Relaxed crystal structures

LiPdCu (P3m1), relaxed in r2SCAN:
{"group": "P3m1", "cell": {"a": 4.21, "c": 5.093}, "sites": [["Li", "1a", 0, 0, 0], ["Li", "1b", "1/3", "2/3", 0.159], ["Pd", "1a", 0, 0, 0.5002], ["Pd", "1c", "2/3", "1/3", 0.8311], ["Cu", "1b", "1/3", "2/3", 0.6537], ["Cu", "1c", "2/3", "1/3", 0.3327]]}

LiPdCu (P4mm), relaxed in r2SCAN:
{"group": "P4mm", "cell": {"a": 2.972, "c": 8.548}, "sites": [["Li", "1a", 0, 0, 0], ["Pd", "1b", 0.5, 0.5, 0.1617], ["Li", "1a", 0, 0, 0.3364], ["Pd", "1b", 0.5, 0.5, 0.5104], ["Cu", "1a", 0, 0, 0.6857], ["Cu", "1b", 0.5, 0.5, 0.8344]]}

Sr2Pd3Sb2As (Immm), relaxed in r2SCAN:
{"group": "Immm", "cell": {"a": 4.528, "b": 4.508, "c": 37.097}, "sites": [["Sr", "4i", 0, 0, 0.1746], ["Sr", "4j", 0.5, 0, 0.0733], ["Pd", "2a", 0, 0, 0], ["Pd", "2c", 0.5, 0.5, 0], ["Pd", "4j", 0.5, 0, 0.2508], ["Pd", "4j", 0.5, 0, 0.3876], ["Sb", "4i", 0, 0, 0.2876], ["Sb", "4j", 0.5, 0, 0.4587], ["As", "4i", 0, 0, 0.3613]]}

Pd7InGe2 (I4/mmm), relaxed in r2SCAN:
{"group": "I4/mmm", "cell": {"a": 4.037, "c": 19.862}, "sites": [["Pd", "2a", 0, 0, 0], ["Pd", "4d", 0, 0.5, 0.25], ["Pd", "8g", 0, 0.5, 0.1012], ["In", "2b", 0, 0, 0.5], ["Ge", "4e", 0, 0, 0.1733]]}

NaPd6Si4 (P-6m2), relaxed in r2SCAN:
{"group": "P-6m2", "cell": {"a": 7.175, "c": 3.729}, "sites": [["Na", "1a", 0, 0, 0], ["Pd", "3j", 0.5348, 0.4652, 0], ["Pd", "3k", 0.1991, 0.8009, 0.5], ["Si", "1c", "1/3", "2/3", 0], ["Si", "3k", 0.8104, 0.1896, 0.5]]}

ScPd6Sn (Fm-3m), relaxed in r2SCAN:
{"group": "Fm-3m", "cell": {"a": 7.973}, "sites": [["Sc", "4a", 0, 0, 0], ["Sn", "4b", 0.5, 0.5, 0.5], ["Pd", "24d", 0, 0.25, 0.25]]}
